Relaxed surfaces of BCoO3 (R-3c)

Miller indices refer to the conventional cell with roughly a = 4.5 Å, c = 13.6 Å. A slab's termination, or an adsorbate's site, needn't be the most stable one. Unless it was free, the lattice is the bulk crystal's, which may come from another functional.

A (10-14) slab (10 B, 10 Co and 30 O atoms), relaxed in r2SCAN:
50
Lattice="4.4485 0 0 0 6.8624 0 0 0 25.8154" pbc="T T F"
O 0.735 1.341 7.04
O 3.714 4.772 7.04
O 3.088 2.282 7.682
O 1.36 5.713 7.682
B 0.038 2.244 7.751
B 4.41 5.675 7.751
Co 2.177 0.572 7.88
Co 2.272 4.004 7.88
O 0.693 3.142 8.595
O 3.755 6.573 8.595
O 1.537 0.816 9.587
O 2.912 4.248 9.587
O 3.598 1.718 10.328
Co 0.004 3.425 10.339
O 0.85 5.149 10.328
Co 4.444 6.856 10.339
B 2.232 1.723 10.359
B 2.216 5.154 10.359
O 1.538 2.604 11.142
O 2.91 6.035 11.142
O 0.687 0.276 12.119
O 3.762 3.708 12.119
B 0.005 1.168 12.908
O 3.078 1.168 12.908
Co 2.224 2.884 12.908
O 1.37 4.599 12.908
B 4.443 4.599 12.908
Co 2.224 6.315 12.908
O 0.687 2.06 13.697
O 3.762 5.491 13.697
O 2.91 3.164 14.673
O 1.538 6.595 14.673
B 2.232 0.613 15.456
O 3.598 0.618 15.488
Co 4.444 2.342 15.477
O 0.85 4.049 15.488
B 2.216 4.044 15.456
Co 0.004 5.774 15.477
O 1.537 1.52 16.229
O 2.912 4.951 16.229
O 3.755 2.625 17.22
O 0.693 6.056 17.22
Co 2.177 1.764 17.935
Co 2.272 5.195 17.935
B 0.038 0.092 18.065
O 3.088 0.054 18.133
O 1.36 3.485 18.133
B 4.41 3.523 18.065
O 0.735 0.995 18.776
O 3.714 4.427 18.776

A (01-18) slab (14 B, 14 Co and 42 O atoms), relaxed in r2SCAN:
70
Lattice="4.4485 0 0 0 11.2361 0 0 0 24.3445" pbc="T T F"
O 0.426 2.678 6.927
O 4.035 8.296 6.927
B 4.347 1.507 7.437
B 0.114 7.125 7.437
O 3.005 1.421 7.508
O 1.456 7.039 7.508
Co 0.041 4.262 7.659
Co 4.42 9.88 7.658
O 0.686 0.399 7.828
O 3.775 6.017 7.829
O 1.634 4.585 8.441
O 2.826 10.202 8.441
Co 2.212 0.697 8.986
B 2.24 3.471 8.998
Co 2.249 6.315 8.986
B 2.221 9.089 8.998
O 3.61 3.518 9.081
O 0.851 9.136 9.08
O 1.535 2.418 9.483
O 2.926 8.036 9.483
O 3.76 1.052 10.099
O 0.7 6.67 10.099
Co 0.016 2.772 10.602
B 0.013 5.592 10.598
O 3.099 5.594 10.604
Co 4.445 8.39 10.602
B 0 11.21 10.597
O 1.362 11.212 10.604
O 0.717 4.493 11.043
O 3.744 10.111 11.043
O 2.925 3.14 11.668
O 1.536 8.758 11.667
O 0.867 2.053 12.149
B 2.241 2.053 12.149
Co 2.23 4.862 12.149
B 2.219 7.671 12.149
O 3.593 7.671 12.149
Co 2.231 10.48 12.149
O 2.925 0.965 12.63
O 1.536 6.583 12.63
O 3.744 5.23 13.254
O 0.717 10.848 13.254
Co 0.016 1.333 13.696
O 1.362 4.129 13.693
B 4.447 4.131 13.7
Co 4.445 6.951 13.696
B 0.013 9.749 13.7
O 3.099 9.747 13.693
O 3.76 3.053 14.199
O 0.701 8.671 14.199
O 1.535 1.687 14.814
O 2.926 7.305 14.814
O 3.61 0.587 15.217
O 0.851 6.206 15.217
B 2.24 0.634 15.299
Co 2.211 3.408 15.311
B 2.22 6.252 15.299
Co 2.249 9.026 15.311
O 2.826 5.138 15.856
O 1.635 10.756 15.856
O 0.684 3.705 16.469
O 3.776 9.323 16.468
Co 4.419 5.461 16.639
Co 0.042 11.079 16.638
O 3.003 2.684 16.79
O 1.457 8.303 16.791
B 4.345 2.598 16.861
B 0.115 8.216 16.86
O 0.423 1.426 17.372
O 4.037 7.044 17.371

A (01-12) slab (8 B, 8 Co and 24 O atoms), relaxed in r2SCAN:
40
Lattice="4.4485 0 0 0 5.2253 0 0 0 29.5109" pbc="T T F"
O 3.366 3.484 8.172
B 0.186 3.461 8.588
O 1.07 4.582 8.829
O 0.858 2.303 8.969
Co 0.044 0.693 9.737
Co 2.274 3.34 9.691
O 2.984 1.66 10.336
O 3.705 4.365 10.483
O 0.897 1.048 11.361
B 2.278 1.083 11.366
O 1.348 3.664 11.409
B 4.436 3.715 11.453
O 2.904 0.523 12.454
O 3.744 3.098 12.461
Co 0.002 1.438 13.074
Co 2.209 4.048 13.083
O 1.534 2.385 13.727
O 0.676 4.995 13.719
O 3.605 1.793 14.749
B 2.231 1.796 14.751
O 3.068 4.415 14.762
B 4.442 4.412 14.76
O 1.549 1.213 15.792
O 0.69 3.823 15.784
Co 0.015 2.16 16.428
Co 2.222 4.77 16.437
O 2.929 3.11 17.05
O 3.769 0.46 17.057
O 0.876 2.544 18.102
B 2.237 2.493 18.058
B 4.395 5.125 18.145
O 1.327 5.16 18.15
O 2.968 1.843 19.028
O 3.689 4.548 19.175
Co 2.18 0.289 19.774
Co 4.399 2.868 19.82
O 1.366 3.905 20.542
O 1.154 1.626 20.682
B 2.039 2.747 20.923
O 3.307 2.724 21.339

A (10-17) slab (12 B, 12 Co and 36 O atoms), relaxed in r2SCAN with the first 23 atoms held:
60
Lattice="4.4485 0 0 -2.2242 10.0754 0 0 0 24.6639" pbc="T T F"
O 0.686 7.355 10.49
Co 0 0 10.592
O 1.538 2.72 10.694
O -1.373 8.416 11.027
B 0 8.416 11.027
O -0.686 4.036 11.36
Co 2.224 6.756 11.462
O 0.686 9.477 11.564
B 0 5.097 11.897
O 1.373 5.097 11.897
O 0.686 0.717 12.23
Co 2.224 3.437 12.332
O -0.686 6.158 12.434
B 0 1.778 12.767
O 3.076 1.778 12.767
O 1.538 7.473 13.1
Co 2.224 0.118 13.202
O 0.686 2.838 13.304
O -0.851 8.534 13.637
B 2.224 8.534 13.637
O 2.911 4.154 13.97
Co 0 6.874 14.072
O 1.538 9.595 14.174
O 0.821 0.37 7
O 3.135 1.286 7.375
B 0.072 1.356 7.468
Co 2.282 2.883 7.455
O 1.472 7.182 7.889
O 0.562 2.589 7.963
Co -0.01 9.877 8.072
O -0.871 8.216 8.305
B 2.18 8.217 8.381
O 2.957 3.994 8.714
Co 0.027 6.673 8.916
O 1.558 9.308 8.969
O 0.856 4.977 9.184
B 2.218 5.026 9.271
O 1.522 0.609 9.62
Co -0.011 3.322 9.717
O 2.908 6.05 9.837
O 3.589 1.659 10.104
B 2.223 1.659 10.172
O 0.85 5.209 14.531
B 2.213 5.181 14.528
O 1.534 0.827 14.815
Co 0.021 3.537 15.013
O 2.903 6.287 15.004
B 2.192 1.909 15.417
O 3.583 1.883 15.479
Co -0.038 0.206 15.738
O 0.679 7.628 15.664
O 1.507 2.948 15.895
O -1.361 8.705 16.328
B 0.034 8.711 16.267
O -0.555 4.319 16.543
Co 2.251 6.985 16.575
O 0.746 9.749 16.739
B -0.029 5.439 17.092
O 1.313 5.659 17.283
O -0.815 6.477 17.554
